Relaxed point defects in LiCu3P4Y8O8 (P63mc)

Each is one defect in a periodic cell, named by the atoms that it adds and removes. Nearby atoms may have rearranged, and its site needn't be the most stable one. Unless it was free, the lattice is the bulk crystal's, which may come from another functional.

Cu in place of one O atom (Cu19Li6O47P24Y48, charge -1), loosely relaxed in r2SCAN:
144
Lattice="11.6319 6.7157 0 0 13.4314 0 0 0 14.099" pbc="T T T"
O 1.943 1.121 0.847
O 3.878 4.473 0.847
O 5.823 7.836 0.846
O 0.003 11.187 0.845
O 7.761 11.189 0.849
O 9.699 14.548 0.849
O 5.811 14.554 0.841
O 0.007 4.474 0.929
O 1.933 7.834 0.851
O 9.691 7.842 0.851
O 3.881 11.193 0.985
O 7.757 17.906 0.984
Y 0.003 2.158 1.38
Y 2.01 5.635 1.38
Y 5.801 5.609 1.423
Y 3.885 8.93 1.425
Y 7.742 8.954 1.437
Y 1.92 12.319 1.423
Y 5.847 12.332 1.43
Y 9.623 12.353 1.396
Y 7.752 15.634 1.43
Y 3.894 15.661 1.434
Y 11.626 15.681 1.437
Y 9.719 19.035 1.424
Li 0.006 4.474 2.762
Li 3.889 11.198 3.233
Li 7.757 17.898 3.233
Cu 1.931 1.16 3.524
P 5.786 3.364 3.53
Cu 3.838 4.462 3.524
P 3.893 6.722 3.513
P 7.781 6.735 3.532
Cu 1.905 7.806 3.531
Cu 9.701 7.878 3.531
P 1.937 10.042 3.533
P 5.851 10.072 3.525
P 0.003 13.415 3.512
P 7.735 13.443 3.52
P 3.858 13.456 3.53
P 9.712 16.762 3.525
P 1.864 3.401 3.624
Cu 5.829 7.833 3.554
P 9.771 10.121 3.631
Cu 0.009 11.182 3.554
Cu 7.792 11.179 3.564
P 11.629 13.341 3.632
Cu 9.723 14.526 3.564
Cu 5.796 14.562 3.574
Cu 11.563 11.231 4.977
Y 5.877 5.584 5.633
Y 3.912 9.007 5.632
Y 1.979 12.266 5.633
Y 9.666 18.973 5.632
Y 0.005 1.972 5.651
Y 3.828 2.267 5.699
Y 2.171 5.725 5.651
Y 7.766 8.922 5.701
Y 0.035 8.96 5.702
Y 5.846 12.365 5.692
Y 9.362 12.504 5.736
Y 7.723 15.619 5.691
O 7.759 4.503 6.186
O 5.828 7.838 6.222
O 7.658 11.05 6.243
O 0.003 11.181 6.222
O 3.858 11.178 6.186
O 5.675 14.632 6.212
O 9.768 14.708 6.243
O 3.966 4.477 6.259
O 9.658 7.762 6.254
O 1.986 7.902 6.255
O 1.984 14.474 6.259
O 0.009 2.231 7.881
O 1.949 5.592 7.881
O 5.836 5.617 7.913
O 3.901 8.955 7.912
O 9.822 12.238 7.902
O 1.929 12.285 7.913
O 5.67 12.265 7.937
O 7.72 15.821 7.936
O 9.705 19.008 7.911
O 3.838 2.261 8.069
O 7.763 8.915 8.065
O 0.038 8.966 8.065
Y 5.939 14.48 8.429
Y 0.032 4.459 8.461
Y 3.905 4.51 8.499
Y 7.758 4.52 8.496
Y 1.978 7.827 8.497
Y 5.791 7.824 8.479
Y 9.719 7.806 8.497
Y 3.842 11.169 8.495
Y 7.731 11.341 8.452
Y 1.924 14.51 8.499
Y 9.552 14.498 8.451
Y 11.629 17.935 8.479
Li 7.757 8.985 10.173
Li 3.904 15.653 10.178
Li 11.606 15.653 10.173
Cu 0.008 2.239 10.603
P 1.945 3.354 10.621
P 5.818 3.371 10.642
Cu 1.943 5.59 10.602
Cu 5.83 5.605 10.623
Cu 9.691 5.597 10.621
P 0.004 6.705 10.629
P 3.881 6.717 10.583
P 7.759 6.728 10.637
Cu 3.877 8.957 10.621
P 1.931 10.063 10.637
P 5.809 10.078 10.64
P 9.705 10.075 10.628
Cu 1.938 12.295 10.622
Cu 5.806 12.313 10.596
Cu 9.703 12.307 10.577
P 0.001 13.428 10.584
P 3.867 13.422 10.641
P 7.753 13.433 10.581
Cu 7.748 15.679 10.597
P 9.686 16.793 10.637
Y 3.887 4.442 12.666
Y 1.908 7.857 12.668
Y 5.842 7.853 12.677
Y 9.659 7.852 12.668
Y 3.881 11.193 12.718
Y 7.751 11.169 12.665
Y 11.63 11.194 12.695
Y 1.975 14.56 12.666
Y 5.798 14.56 12.672
Y 9.712 14.566 12.666
Y 7.757 17.905 12.718
Y 11.629 17.876 12.677
O 0.002 2.234 13.262
O 1.944 5.597 13.263
O 5.83 5.588 13.284
O 9.683 5.593 13.286
O 3.875 8.966 13.286
O 7.752 8.96 13.271
O 1.952 12.304 13.283
O 5.806 12.302 13.288
O 9.696 12.311 13.272
O 3.881 15.668 13.267
O 7.757 15.684 13.287
O 11.626 15.669 13.271

Cu in place of one O atom (Cu19Li6O47P24Y48, charge -3), relaxed in r2SCAN:
144
Lattice="11.6319 6.7157 0 0 13.4314 0 0 0 14.099" pbc="T T T"
O 1.785 1.104 0.841
O 3.814 4.619 0.84
O 1.935 7.837 0.846
O 9.689 7.838 0.846
O 5.819 7.843 0.866
O 7.885 11.026 0.851
O 9.901 14.525 0.851
O 11.627 17.902 0.866
O 0 4.477 1.017
O 7.813 4.63 1.019
O 3.773 11.068 1.022
Cu 5.844 14.533 0.967
Y 5.872 12.01 1.336
Y 8.041 15.773 1.336
Y 3.638 2.378 1.359
Y 1.933 5.648 1.426
Y 5.777 5.566 1.412
Y 9.768 5.647 1.43
Y 3.872 8.866 1.43
Y 7.766 8.889 1.443
Y 11.585 8.933 1.426
Y 0.064 8.976 1.442
Y 1.944 12.362 1.413
Y 9.604 12.365 1.397
Li 11.602 11.209 3.136
Li 7.76 4.49 3.201
Li 3.869 11.183 3.194
Cu 5.796 14.562 3.403
P 7.744 13.438 3.546
P 0.003 0.009 3.556
Cu 1.938 1.133 3.577
P 1.915 3.372 3.585
P 5.806 3.368 3.619
Cu 3.866 4.471 3.577
P 0 6.723 3.602
P 3.872 6.709 3.555
P 7.762 6.726 3.611
Cu 1.933 7.834 3.591
Cu 5.815 7.813 3.561
Cu 9.691 7.841 3.592
P 5.825 10.047 3.578
P 1.935 10.063 3.611
P 9.687 10.07 3.602
Cu 0.019 11.205 3.562
Cu 7.754 11.193 3.573
P 3.863 13.435 3.62
Cu 9.692 14.551 3.571
P 9.722 16.796 3.576
Y 1.9 5.579 5.626
Y 5.841 5.56 5.635
Y 9.677 5.586 5.627
Y 3.88 8.978 5.627
Y 11.629 8.995 5.626
Y 1.98 12.309 5.634
Y 5.787 12.325 5.602
Y 9.699 12.311 5.633
Y 3.895 15.661 5.644
Y 7.727 15.689 5.602
Y 0.001 8.958 5.672
Y 7.749 8.951 5.672
O 1.945 1.148 6.241
O 3.855 4.459 6.241
O 1.927 7.84 6.224
O 5.825 7.836 6.239
O 9.682 7.845 6.223
O 0.002 11.182 6.238
O 3.888 11.182 6.217
O 7.742 11.175 6.234
O 11.616 11.201 6.226
O 5.805 14.557 6.232
O 9.701 14.574 6.235
O 7.773 17.904 6.216
O 1.928 5.604 7.884
O 5.816 5.572 7.9
O 9.692 5.609 7.88
O 3.865 8.95 7.88
O 11.619 8.961 7.883
O 1.959 12.324 7.9
O 5.807 12.332 7.884
O 9.671 12.325 7.9
O 7.733 15.667 7.885
O 0.01 8.948 8.016
O 7.765 8.949 8.016
O 3.896 15.659 8.04
Y 1.904 1.123 8.47
Y 3.857 4.505 8.47
Y 1.966 7.816 8.463
Y 5.782 7.821 8.47
Y 9.724 7.821 8.462
Y 3.894 11.187 8.489
Y 7.731 11.23 8.471
Y 11.625 11.198 8.493
Y 5.848 14.532 8.472
Y 9.649 14.552 8.472
Y 7.768 17.898 8.489
Y 11.627 17.945 8.47
Li 0.005 8.951 10.239
Li 7.76 8.951 10.238
Li 3.873 2.241 10.301
P 1.915 3.371 10.515
P 3.872 6.718 10.546
P 11.628 6.719 10.545
P 5.806 10.059 10.496
P 9.7 16.806 10.497
Cu 1.937 5.598 10.603
Cu 5.816 5.6 10.578
Cu 9.69 5.601 10.594
P 7.752 6.709 10.568
Cu 3.872 8.956 10.594
Cu 11.63 8.956 10.602
P 1.944 10.079 10.569
P 9.699 10.078 10.574
Cu 1.936 12.311 10.577
Cu 9.693 12.312 10.584
P 7.746 13.437 10.614
P 11.63 13.423 10.573
P 5.831 3.368 10.651
Cu 5.816 12.29 10.658
P 3.876 13.412 10.65
Cu 7.773 15.682 10.657
Y 5.746 14.593 12.568
Y 0.021 4.465 12.72
Y 3.905 4.491 12.685
Y 7.739 4.542 12.736
Y 1.916 7.845 12.659
Y 9.673 7.849 12.659
Y 5.832 7.874 12.681
Y 3.814 11.174 12.736
Y 7.807 11.16 12.688
Y 1.94 14.52 12.685
Y 9.747 14.522 12.689
Y 11.608 17.876 12.68
O 3.585 2.408 13.203
O 7.764 8.89 13.226
O 0.059 8.979 13.226
O 1.885 5.626 13.259
O 9.718 5.63 13.262
O 5.823 5.694 13.266
O 3.86 8.917 13.262
O 11.58 8.986 13.259
O 5.806 11.79 13.255
O 1.859 12.258 13.266
O 9.79 12.257 13.257
O 8.198 15.939 13.253

Cu in place of one O atom (Cu19Li6O47P24Y48, charge -2, atomic moments summing to 0.6 μB), relaxed in r2SCAN:
144
Lattice="11.6319 6.7157 0 0 13.4314 0 0 0 14.099" pbc="T T T"
O 1.822 1.109 0.83
O 3.829 4.583 0.83
O 1.938 7.831 0.84
O 9.696 7.837 0.84
O 7.859 11.022 0.838
O 9.892 14.546 0.839
O 5.819 7.826 0.856
O 0.01 11.196 0.856
O 7.802 4.618 1.011
O 3.78 11.081 1.013
O 11.623 11.199 1.012
Cu 5.88 14.513 1.044
Y 3.634 2.379 1.393
Y 1.938 5.64 1.427
Y 5.776 5.58 1.417
Y 9.766 5.644 1.429
Y 3.872 8.867 1.429
Y 7.77 8.881 1.437
Y 11.593 8.935 1.427
Y 0.071 8.979 1.437
Y 5.891 12.005 1.354
Y 1.934 12.356 1.417
Y 9.593 12.37 1.392
Y 8.057 15.759 1.356
Li 11.598 11.213 3.132
Li 7.758 4.491 3.19
Li 3.867 11.184 3.185
Cu 5.793 14.565 3.437
P 0.001 0.009 3.548
P 3.87 6.711 3.546
P 7.74 13.44 3.537
Cu 1.932 1.132 3.59
P 1.913 3.373 3.58
P 5.803 3.372 3.611
Cu 3.863 4.476 3.591
P 0 6.724 3.598
P 7.762 6.725 3.604
Cu 1.932 7.835 3.588
Cu 5.815 7.814 3.567
Cu 9.69 7.841 3.588
P 5.825 10.046 3.568
P 1.935 10.064 3.605
P 9.686 10.071 3.596
Cu 0.018 11.204 3.568
Cu 7.755 11.194 3.578
P 3.859 13.437 3.607
Cu 9.692 14.549 3.578
P 9.723 16.796 3.566
Y 1.899 5.582 5.63
Y 5.84 5.568 5.635
Y 9.674 5.585 5.628
Y 3.876 8.976 5.628
Y 11.624 9 5.629
Y 1.978 12.306 5.634
Y 5.787 12.323 5.609
Y 9.7 12.307 5.633
Y 7.734 15.69 5.61
Y 0.001 8.96 5.67
Y 7.753 8.951 5.67
Y 3.889 15.662 5.65
O 1.94 1.145 6.236
O 3.857 4.461 6.236
O 1.925 7.839 6.225
O 5.825 7.84 6.234
O 9.684 7.843 6.225
O 0.002 11.185 6.234
O 3.89 11.184 6.213
O 7.737 11.176 6.229
O 11.616 11.204 6.227
O 5.802 14.56 6.231
O 9.7 14.572 6.229
O 7.767 17.903 6.213
O 1.926 5.601 7.891
O 5.817 5.576 7.899
O 9.69 5.607 7.884
O 3.867 8.953 7.884
O 11.622 8.963 7.89
O 1.955 12.322 7.899
O 5.809 12.33 7.889
O 9.671 12.325 7.899
O 7.735 15.667 7.889
O 0.007 8.948 8.016
O 7.762 8.951 8.016
O 3.89 15.664 8.041
Y 1.904 1.118 8.466
Y 3.861 4.509 8.467
Y 1.964 7.817 8.464
Y 5.783 7.82 8.468
Y 9.721 7.823 8.464
Y 3.889 11.188 8.487
Y 7.734 11.227 8.469
Y 11.62 11.199 8.494
Y 5.845 14.533 8.472
Y 9.652 14.551 8.469
Y 7.767 17.9 8.487
Y 11.627 17.943 8.468
Li 3.876 2.239 10.281
Li 0.004 8.953 10.256
Li 7.758 8.951 10.255
P 1.921 3.368 10.549
P 5.804 10.059 10.517
P 9.7 16.807 10.518
P -0.001 0.007 10.551
P 5.829 3.364 10.641
Cu 1.931 5.598 10.592
Cu 5.816 5.595 10.58
Cu 9.695 5.605 10.587
P 3.871 6.713 10.552
P 7.752 6.706 10.574
Cu 3.871 8.95 10.586
Cu 11.627 8.961 10.592
P 1.945 10.08 10.574
P 9.696 10.082 10.581
Cu 1.94 12.313 10.579
Cu 5.813 12.292 10.639
Cu 9.687 12.315 10.591
P 3.878 13.416 10.639
P 7.742 13.439 10.617
P 11.625 13.424 10.58
Cu 7.771 15.684 10.638
Y 5.767 14.581 12.592
Y 0.007 4.473 12.721
Y 3.88 4.481 12.672
Y 7.762 4.545 12.725
Y 1.915 7.842 12.658
Y 5.832 7.852 12.675
Y 9.675 7.853 12.658
Y 3.822 11.153 12.725
Y 7.784 11.168 12.683
Y 1.937 14.547 12.672
Y 9.728 14.538 12.684
Y 11.627 17.886 12.675
O 3.702 2.34 13.215
O 7.755 8.889 13.223
O 0.057 8.986 13.223
O 5.781 11.907 13.248
O 8.085 15.902 13.248
O 1.893 5.611 13.261
O 5.816 5.64 13.265
O 9.72 5.623 13.263
O 3.868 8.919 13.263
O 11.597 8.986 13.261
O 1.902 12.291 13.264
O 9.768 12.27 13.255

Cu in place of one P atom (Cu19Li6O48P23Y48, charge -2, atomic moments summing to 1.3 μB), loosely relaxed in r2SCAN:
144
Lattice="11.6319 6.7157 0 0 13.4314 0 0 0 14.099" pbc="T T T"
O 3.893 4.477 0.834
O 1.932 7.818 0.83
O 5.804 7.846 0.836
O 9.625 7.876 0.823
O 0.006 11.128 0.828
O 7.739 11.198 0.835
O 9.701 14.537 0.834
O 1.995 14.577 0.831
O 5.827 14.565 0.831
O 0.001 4.496 0.996
O 7.739 4.467 0.996
O 3.893 11.184 0.993
Y 1.979 5.598 1.424
Y 5.795 5.63 1.432
Y 0.004 8.941 1.436
Y 3.859 8.915 1.428
Y 7.741 8.963 1.44
Y 5.841 12.348 1.427
Y 9.654 12.314 1.432
Y 7.773 15.634 1.425
Y 3.89 15.673 1.436
Y 9.788 5.661 1.51
Y 11.621 8.843 1.508
Y 1.862 12.354 1.488
Li 0 4.473 3.154
Li 7.759 4.48 3.153
Li 3.885 11.188 3.15
P 3.872 6.705 3.521
Cu 11.625 6.719 3.533
P 7.759 13.444 3.522
P 1.956 3.358 3.555
P 5.816 3.359 3.564
Cu 3.889 4.476 3.556
P 0 6.716 3.564
P 7.719 6.729 3.556
Cu 1.937 7.804 3.558
Cu 5.79 7.841 3.558
Cu 9.635 7.873 3.555
P 1.964 10.025 3.557
P 5.821 10.071 3.565
P 9.662 10.104 3.556
Cu 0.033 11.11 3.553
Cu 7.735 11.216 3.558
P 3.928 13.435 3.556
Cu 9.699 14.543 3.556
Cu 2.027 14.568 3.553
Cu 5.839 14.569 3.558
P 9.703 16.775 3.555
Y 9.723 5.625 5.536
Y 11.62 8.918 5.539
Y 1.913 5.562 5.619
Y 5.861 5.59 5.611
Y 3.863 8.992 5.616
Y 1.923 12.319 5.559
Y 5.776 12.305 5.617
Y 9.722 12.277 5.611
Y 7.772 15.71 5.618
Y 0.004 8.939 5.67
Y 7.739 8.964 5.667
Y 3.892 15.675 5.67
O 0 4.482 6.205
O 3.888 4.467 6.234
O 7.751 4.475 6.204
O 1.926 7.825 6.237
O 5.814 7.849 6.234
O 0.008 11.12 6.245
O 3.881 11.191 6.21
O 7.742 11.189 6.234
O 9.708 14.546 6.234
O 2.003 14.58 6.243
O 5.818 14.566 6.236
O 9.615 7.881 6.254
O 1.939 5.58 7.898
O 5.828 5.607 7.896
O 9.707 5.607 7.875
O 11.629 8.937 7.876
O 3.86 8.961 7.898
O 1.928 12.318 7.887
O 5.801 12.324 7.899
O 9.69 12.296 7.896
O 7.769 15.678 7.898
O 3.896 2.25 8.054
O -0.001 8.931 8.054
O 7.725 8.971 8.057
Y 1.902 1.101 8.458
Y 3.888 4.519 8.472
Y 7.775 4.492 8.467
Y 1.966 7.805 8.475
Y 5.772 7.825 8.471
Y 9.719 7.819 8.462
Y 3.858 11.204 8.476
Y 7.741 11.236 8.472
Y 11.629 11.167 8.469
Y 5.856 14.542 8.475
Y 9.662 14.52 8.471
Y 11.63 17.948 8.459
Li 3.878 2.241 10.223
Li 7.747 8.958 10.224
Li 11.63 15.667 10.223
P 1.929 3.357 10.61
P 5.827 3.369 10.608
Cu 1.935 5.588 10.605
Cu 5.826 5.599 10.605
Cu 9.692 5.6 10.61
P 3.875 6.716 10.572
P 7.755 6.713 10.611
P 11.628 6.717 10.574
Cu 3.868 8.961 10.605
Cu 11.628 8.954 10.611
P 1.936 10.081 10.611
P 5.797 10.084 10.612
P 9.695 10.074 10.611
Cu 1.937 12.313 10.61
Cu 5.806 12.318 10.605
Cu 9.696 12.303 10.605
P 3.869 13.429 10.611
P 7.752 13.433 10.572
P 11.628 13.415 10.608
Cu 7.759 15.679 10.605
P 9.688 16.798 10.61
Y 1.96 1.134 12.692
Y 3.888 4.452 12.669
Y 7.776 4.492 12.748
Y 1.908 7.839 12.667
Y 5.831 7.859 12.672
Y 9.664 7.851 12.693
Y 3.858 11.203 12.739
Y 7.74 11.168 12.671
Y 11.63 11.168 12.747
Y 5.797 14.575 12.667
Y 9.72 14.554 12.67
Y 11.63 17.882 12.691
O 3.897 2.251 13.243
O 7.727 8.971 13.243
O 11.631 15.645 13.242
O 1.932 5.574 13.271
O 5.837 5.603 13.272
O 9.699 5.602 13.297
O 11.629 8.947 13.296
O 3.859 8.969 13.272
O 1.935 12.314 13.286
O 5.793 12.321 13.272
O 9.698 12.29 13.272
O 7.771 15.687 13.271

Cu in place of one P atom (Cu19Li6O48P23Y48, charge -4), relaxed in r2SCAN:
144
Lattice="11.6319 6.7157 0 0 13.4314 0 0 0 14.099" pbc="T T T"
O 2.048 1.186 0.816
O 3.907 4.486 0.823
O 1.934 7.808 0.823
O 5.8 7.853 0.823
O 9.585 7.898 0.817
O 7.732 11.199 0.823
O 9.701 14.523 0.823
O 5.839 14.571 0.823
O 11.629 17.78 0.816
O 0.004 4.531 0.982
O 3.934 11.162 0.983
O 7.711 17.881 0.982
Y 3.905 2.254 1.431
Y 1.987 5.592 1.428
Y 5.802 5.637 1.429
Y 0.001 8.924 1.431
Y 3.852 8.917 1.428
Y 7.733 8.967 1.432
Y 9.652 12.306 1.43
Y 5.837 12.355 1.428
Y 7.783 15.632 1.428
Y 0.003 2.065 1.528
Y 1.787 12.401 1.533
Y 9.846 19.113 1.527
Li 0.004 4.461 3.13
Li 3.864 11.202 3.127
Li 7.771 17.915 3.131
Cu 2.016 1.168 3.548
P 1.985 3.398 3.55
P 3.885 6.717 3.511
P 7.71 6.728 3.549
Cu 9.62 7.877 3.548
P 1.95 10.019 3.546
P 9.661 10.107 3.549
Cu 0.007 13.43 3.533
P 7.759 13.427 3.511
P 3.932 13.452 3.546
Cu 11.63 17.819 3.547
Cu 3.918 4.497 3.553
P 0.007 6.7 3.565
Cu 1.94 7.797 3.554
Cu 5.79 7.856 3.555
P 5.804 10.082 3.566
Cu 7.725 11.206 3.555
Cu 9.697 14.508 3.553
Cu 5.852 14.57 3.554
P 9.682 16.732 3.55
P 5.834 16.793 3.565
Y 0.004 2.149 5.508
Y 1.859 12.36 5.503
Y 9.773 19.072 5.509
Y 1.916 5.549 5.604
Y 5.874 5.597 5.604
Y 3.847 9.003 5.603
Y 5.76 12.316 5.603
Y 9.723 12.262 5.603
Y 7.785 15.715 5.604
Y 3.902 2.254 5.661
Y 0 8.927 5.661
Y 7.734 8.967 5.661
O 0.003 4.505 6.206
O 3.905 4.475 6.233
O 1.925 7.815 6.232
O 5.807 7.858 6.232
O 3.903 11.179 6.204
O 7.732 11.19 6.232
O 9.71 14.529 6.233
O 5.827 14.574 6.232
O 7.733 17.894 6.207
O 2.051 1.187 6.256
O 9.581 7.901 6.256
O 11.631 17.779 6.256
O 0 2.221 7.877
O 1.951 5.572 7.897
O 5.836 5.62 7.898
O 9.709 5.606 7.877
O 3.85 8.96 7.897
O 1.926 12.321 7.877
O 5.799 12.334 7.897
O 9.684 12.284 7.898
O 7.783 15.673 7.898
O 3.916 2.26 8.064
O 0.001 8.911 8.064
O 7.714 8.978 8.065
Y 1.901 1.098 8.44
Y 0.001 4.444 8.447
Y 7.784 4.494 8.448
Y 9.729 7.815 8.441
Y 0.001 11.236 8.441
Y 3.849 11.21 8.446
Y 3.901 4.52 8.462
Y 1.964 7.795 8.462
Y 5.768 7.833 8.461
Y 7.733 11.236 8.461
Y 5.864 14.549 8.462
Y 9.668 14.509 8.462
Li 3.885 2.243 10.219
Li 0.001 8.947 10.22
Li 7.747 8.959 10.22
P 0 0.001 10.575
Cu 0.001 2.237 10.611
P 1.934 3.352 10.606
P 5.837 3.372 10.603
Cu 1.939 5.582 10.598
Cu 5.833 5.603 10.599
Cu 9.697 5.599 10.611
P 3.877 6.717 10.565
P 7.761 6.715 10.606
Cu 3.864 8.964 10.599
P 1.935 10.083 10.608
P 5.793 10.087 10.606
P 9.698 10.069 10.606
Cu 1.939 12.313 10.608
Cu 5.802 12.32 10.599
Cu 9.697 12.296 10.599
P 3.868 13.431 10.608
P 7.754 13.432 10.565
P 11.631 13.406 10.603
Cu 7.767 15.679 10.597
P 9.696 16.797 10.606
Y 1.955 1.129 12.709
Y 3.9 4.453 12.667
Y 1.906 7.83 12.667
Y 9.675 7.846 12.708
Y 5.827 7.867 12.668
Y 0.001 11.174 12.709
Y 7.734 11.169 12.668
Y 9.726 14.544 12.667
Y 5.805 14.583 12.667
Y 0.001 4.45 12.764
Y 7.78 4.491 12.764
Y 3.854 11.207 12.766
O 3.918 2.262 13.224
O 0 8.909 13.223
O 7.717 8.977 13.223
O -0.001 2.237 13.289
O 1.947 5.566 13.261
O 5.841 5.618 13.26
O 9.696 5.599 13.29
O 3.848 8.963 13.261
O 1.938 12.313 13.293
O 5.795 12.335 13.261
O 9.689 12.281 13.26
O 7.786 15.68 13.261

Cu in place of one P atom (Cu19Li6O48P23Y48, charge -1, atomic moments summing to 0.6 μB), loosely relaxed in r2SCAN:
144
Lattice="11.6319 6.7157 0 0 13.4314 0 0 0 14.099" pbc="T T T"
O 3.885 4.473 0.836
O 1.934 7.819 0.831
O 5.803 7.84 0.839
O 9.624 7.877 0.815
O 0.011 11.144 0.83
O 7.743 11.203 0.838
O 9.7 14.545 0.837
O 1.98 14.562 0.834
O 5.825 14.564 0.831
O -0.001 4.489 0.995
O 7.745 4.472 0.996
O 3.893 11.183 0.989
Y 1.974 5.601 1.411
Y 5.792 5.624 1.423
Y 0.009 8.945 1.426
Y 3.865 8.911 1.418
Y 7.738 8.965 1.435
Y 1.888 12.337 1.442
Y 5.846 12.345 1.416
Y 9.657 12.32 1.423
Y 7.769 15.638 1.413
Y 3.887 15.667 1.426
Y 9.777 5.667 1.476
Y 11.609 8.854 1.471
Li 3.899 11.18 3.147
Li -0.001 4.471 3.154
Li 7.763 4.483 3.154
P 3.863 6.688 3.524
Cu 11.611 6.726 3.531
P 7.764 13.463 3.524
P 1.93 3.312 3.556
P 5.808 3.36 3.562
Cu 3.865 4.452 3.556
P 7.726 6.732 3.558
Cu 1.938 7.802 3.557
Cu 5.791 7.83 3.557
Cu 9.647 7.871 3.556
P 1.979 10.023 3.56
P 5.831 10.065 3.565
P 9.66 10.101 3.559
Cu 0.075 11.117 3.552
Cu 7.743 11.226 3.558
P 3.933 13.42 3.56
P 11.627 13.437 3.562
Cu 2.044 14.534 3.552
Cu 5.838 14.571 3.557
Cu 9.709 14.576 3.555
P 9.732 16.822 3.556
Y 1.911 5.565 5.633
Y 5.856 5.588 5.619
Y 9.708 5.631 5.572
Y 11.605 8.931 5.577
Y 3.869 8.986 5.628
Y 1.949 12.302 5.604
Y 5.784 12.303 5.63
Y 9.721 12.284 5.62
Y 7.769 15.71 5.631
Y 0.01 8.945 5.681
Y 7.736 8.967 5.674
Y 3.888 15.667 5.681
O 3.881 4.461 6.23
O 7.754 4.479 6.204
O 1.927 7.824 6.238
O 5.813 7.844 6.232
O 0.013 11.14 6.242
O 3.885 11.188 6.217
O 7.744 11.192 6.233
O 11.63 11.194 6.207
O 1.984 14.565 6.237
O 5.817 14.566 6.237
O 9.709 14.555 6.23
O 9.614 7.882 6.262
O 1.937 5.582 7.9
O 5.824 5.602 7.896
O 9.702 5.608 7.883
O 11.625 8.942 7.885
O 3.864 8.958 7.902
O 1.936 12.313 7.901
O 5.805 12.322 7.903
O 9.692 12.303 7.897
O 7.765 15.679 7.899
O 3.888 2.245 8.05
O 0 8.938 8.051
O 7.723 8.973 8.057
Y 1.9 1.1 8.464
Y 3.884 4.516 8.472
Y 7.768 4.489 8.474
Y 1.967 7.808 8.479
Y 5.773 7.821 8.472
Y 9.713 7.822 8.473
Y 3.867 11.198 8.488
Y 7.745 11.237 8.474
Y 11.628 11.176 8.477
Y 5.854 14.54 8.478
Y 9.662 14.525 8.472
Y 11.629 17.949 8.466
Li 3.876 2.24 10.223
Li 7.744 8.96 10.225
Li 11.629 15.669 10.223
P 1.927 3.358 10.61
P 5.824 3.367 10.607
Cu 1.934 5.589 10.606
Cu 5.823 5.597 10.606
Cu 9.69 5.6 10.609
P 3.874 6.715 10.573
P 7.751 6.713 10.61
P 11.627 6.718 10.573
Cu 3.869 8.958 10.605
Cu 11.626 8.955 10.61
P 1.938 10.08 10.611
P 5.797 10.084 10.612
P 9.693 10.077 10.61
Cu 1.937 12.312 10.61
Cu 5.809 12.318 10.605
Cu 9.695 12.306 10.606
P 3.87 13.428 10.611
P 7.753 13.435 10.573
P 11.628 13.418 10.607
Cu 7.757 15.679 10.606
P 9.687 16.798 10.61
Y 1.959 1.134 12.683
Y 3.885 4.449 12.668
Y 7.769 4.49 12.739
Y 1.908 7.841 12.663
Y 5.83 7.856 12.671
Y 9.657 7.855 12.681
Y 3.868 11.198 12.725
Y 7.743 11.169 12.67
Y 11.628 11.175 12.736
Y 5.794 14.574 12.664
Y 9.72 14.557 12.669
Y 11.629 17.881 12.682
O 3.889 2.246 13.244
O -0.001 8.936 13.243
O 7.723 8.972 13.243
O 1.93 5.576 13.268
O 5.834 5.598 13.271
O 9.693 5.602 13.29
O 3.862 8.968 13.27
O 11.626 8.952 13.287
O 1.942 12.309 13.269
O 5.796 12.319 13.269
O 9.7 12.295 13.271
O 7.767 15.687 13.269
